Relaxed structures: V6RhGa

One point defect at a time was put into V6RhGa: V vacancy; Ga vacancy; Rh vacancy. The perfect cell has 32 atoms. Its lattice was held, and the atoms relaxed.

V6RhGa (Pm-3), relaxed in r2SCAN+SOC:
{"group": "Pm-3", "cell": {"a": 4.746}, "sites": [["Ga", "1b", 0.5, 0.5, 0.5], ["Rh", "1a", 0, 0, 0], ["V", "6g", 0, 0.2473, 0.5]]}

A neutral V vacancy in V6RhGa (Pm-3), 32-atom cell, relaxed in r2SCAN:
{"group": "Imm2", "cell": {"a": 9.492, "b": 9.492, "c": 9.492}, "sites": [["Ga", "4d", 0, 0.2473, 0.4985], ["Ga", "4d", 0, 0.2502, 0.002], ["Rh", "4c", 0.2477, 0, 0.2457], ["Rh", "4c", 0.2495, 0, 0.7494], ["V", "2a", 0, 0, 0.3631], ["V", "2a", 0, 0, 0.6273], ["V", "2a", 0, 0, 0.8871], ["V", "2b", 0, 0.5, 0.1267], ["V", "2b", 0, 0.5, 0.3732], ["V", "2b", 0, 0.5, 0.6246], ["V", "2b", 0, 0.5, 0.873], ["V", "8e", 0.1242, 0.2461, 0.7519], ["V", "8e", 0.1284, 0.2507, 0.2498], ["V", "8e", 0.2468, 0.3747, 0.5013], ["V", "8e", 0.2493, 0.1226, 0.4987]]}

A neutral V vacancy in V6RhGa (Pm-3), 32-atom cell, relaxed in PBEsol:
{"group": "Imm2", "cell": {"a": 9.434, "b": 9.434, "c": 9.434}, "sites": [["Ga", "4d", 0, 0.2477, 0.4989], ["Ga", "4d", 0, 0.2492, 0.0021], ["Rh", "4c", 0.248, 0, 0.246], ["Rh", "4c", 0.2497, 0, 0.7495], ["V", "2a", 0, 0, 0.3631], ["V", "2a", 0, 0, 0.627], ["V", "2a", 0, 0, 0.8846], ["V", "2b", 0, 0.5, 0.1265], ["V", "2b", 0, 0.5, 0.373], ["V", "2b", 0, 0.5, 0.6256], ["V", "2b", 0, 0.5, 0.8732], ["V", "8e", 0.1248, 0.2463, 0.7518], ["V", "8e", 0.1281, 0.2504, 0.25], ["V", "8e", 0.2471, 0.3753, 0.5012], ["V", "8e", 0.2495, 0.1229, 0.4989]]}

A neutral V vacancy in V6RhGa (Pm-3), 32-atom cell, relaxed in r2SCAN+SOC:
{"group": "Imm2", "cell": {"a": 9.492, "b": 9.492, "c": 9.492}, "sites": [["Ga", "4d", 0, 0.2473, 0.4985], ["Ga", "4d", 0, 0.2503, 0.002], ["Rh", "4c", 0.2477, 0, 0.2457], ["Rh", "4c", 0.2495, 0, 0.7494], ["V", "2a", 0, 0, 0.3632], ["V", "2a", 0, 0, 0.6273], ["V", "2a", 0, 0, 0.8872], ["V", "2b", 0, 0.5, 0.1268], ["V", "2b", 0, 0.5, 0.3733], ["V", "2b", 0, 0.5, 0.6246], ["V", "2b", 0, 0.5, 0.8729], ["V", "8e", 0.1241, 0.2461, 0.752], ["V", "8e", 0.1284, 0.2507, 0.2498], ["V", "8e", 0.2468, 0.3746, 0.5013], ["V", "8e", 0.2493, 0.1226, 0.4986]]}

A neutral Ga vacancy in V6RhGa (Pm-3), 32-atom cell, relaxed in r2SCAN:
{"group": "Im-3", "cell": {"a": 9.492}, "sites": [["Ga", "6b", 0, 0, 0.5], ["Rh", "8c", 0.25, 0.25, 0.25], ["V", "24g", 0, 0.2492, 0.1238], ["V", "24g", 0, 0.2506, 0.3726]]}

A neutral Ga vacancy in V6RhGa (Pm-3), 32-atom cell, relaxed in PBEsol:
{"group": "Im-3", "cell": {"a": 9.434}, "sites": [["Ga", "6b", 0, 0, 0.5], ["Rh", "8c", 0.25, 0.25, 0.25], ["V", "24g", 0, 0.2486, 0.124], ["V", "24g", 0, 0.2507, 0.3724]]}

A neutral Ga vacancy in V6RhGa (Pm-3), 32-atom cell, relaxed in r2SCAN+SOC:
{"group": "Im-3", "cell": {"a": 9.492}, "sites": [["Ga", "6b", 0, 0, 0.5], ["Rh", "8c", 0.25, 0.25, 0.25], ["V", "24g", 0, 0.2493, 0.1237], ["V", "24g", 0, 0.2506, 0.3726]]}

A neutral Rh vacancy in V6RhGa (Pm-3), 32-atom cell, relaxed in r2SCAN:
{"group": "Im-3", "cell": {"a": 9.492}, "sites": [["Ga", "8c", 0.25, 0.25, 0.25], ["Rh", "6b", 0, 0, 0.5], ["V", "24g", 0, 0.1241, 0.2448], ["V", "24g", 0, 0.3766, 0.2537]]}

A neutral Rh vacancy in V6RhGa (Pm-3), 32-atom cell, relaxed in PBEsol:
{"group": "Im-3", "cell": {"a": 9.434}, "sites": [["Ga", "8c", 0.25, 0.25, 0.25], ["Rh", "6b", 0, 0, 0.5], ["V", "24g", 0, 0.1231, 0.2455], ["V", "24g", 0, 0.3766, 0.2533]]}

A neutral Rh vacancy in V6RhGa (Pm-3), 32-atom cell, relaxed in r2SCAN+SOC:
{"group": "Im-3", "cell": {"a": 9.492}, "sites": [["Ga", "8c", 0.25, 0.25, 0.25], ["Rh", "6b", 0, 0, 0.5], ["V", "24g", 0, 0.124, 0.2448], ["V", "24g", 0, 0.3766, 0.2538]]}
